Relaxed crystal structures

Sr2MnTeO6 (P21/c), relaxed in r2SCAN:
{"group": "P2_1/n", "cell": {"a": 5.698, "b": 5.679, "c": 8.008, "beta": 90.1}, "sites": [["Sr", "4e", 0.9964, 0.0199, 0.2499], ["Mn", "2c", 0, 0.5, 0], ["Te", "2b", 0.5, 0, 0], ["O", "4e", 0.0568, 0.4918, 0.2614], ["O", "4e", 0.7112, 0.2645, 0.0302], ["O", "4e", 0.2377, 0.2137, 0.9704]]}

SrMn3O4 (Pm-3m), relaxed in r2SCAN:
{"group": "Pm-3m", "cell": {"a": 4.645}, "sites": [["Sr", "1a", 0, 0, 0], ["Mn", "3c", 0, 0.5, 0.5], ["O", "1b", 0.5, 0.5, 0.5], ["O", "3d", 0.5, 0, 0]]}

Sr3Mn3W2O12 (C2), relaxed in r2SCAN:
{"group": "C2", "cell": {"a": 7.932, "b": 7.803, "c": 8.034, "beta": 90.06}, "sites": [["Sr", "2a", 0, 0, 0], ["Sr", "2a", 0, 0.4967, 0], ["Sr", "2b", 0, 0.972, 0.5], ["Mn", "2b", 0, 0.4684, 0.5], ["Mn", "4c", 0.25, 0.2343, 0.7418], ["W", "4c", 0.2457, 0.235, 0.2529], ["O", "4c", 0.0132, 0.2677, 0.2037], ["O", "4c", 0.0232, 0.6716, 0.6825], ["O", "4c", 0.1867, 0.2699, 0.4861], ["O", "4c", 0.2, 0.9945, 0.2508], ["O", "4c", 0.201, 0.9742, 0.7526], ["O", "4c", 0.2042, 0.7341, 0.9816]]}

Sr2MnWO6 (C2/c), relaxed in r2SCAN:
{"group": "C2/c", "cell": {"a": 7.959, "b": 8.07, "c": 7.997, "beta": 90.11}, "sites": [["Sr", "4e", 0, 0.0092, 0.25], ["Sr", "4e", 0, 0.5079, 0.25], ["Mn", "4c", 0.25, 0.25, 0], ["W", "4d", 0.25, 0.25, 0.5], ["O", "8f", 0.0136, 0.2232, 0.5417], ["O", "8f", 0.2074, 0.2481, 0.2632], ["O", "8f", 0.2217, 0.4867, 0.5018]]}

Sr2MnZrO6 (R-3), relaxed in r2SCAN:
{"group": "R-3", "cell": {"a": 5.599, "c": 13.655}, "sites": [["Sr", "6c", 0, 0, 0.2496], ["Mn", "3a", 0, 0, 0], ["Zr", "3b", 0, 0, 0.5], ["O", "18f", 0.1285, 0.3184, 0.0799]]}

Sr2MnMoO6 (R-3), relaxed in r2SCAN:
{"group": "R-3", "cell": {"a": 5.669, "c": 13.668}, "sites": [["Sr", "6c", 0, 0, 0.2501], ["Mn", "3a", 0, 0, 0], ["Mo", "3b", 0, 0, 0.5], ["O", "18f", 0.1203, 0.3514, 0.0862]]}
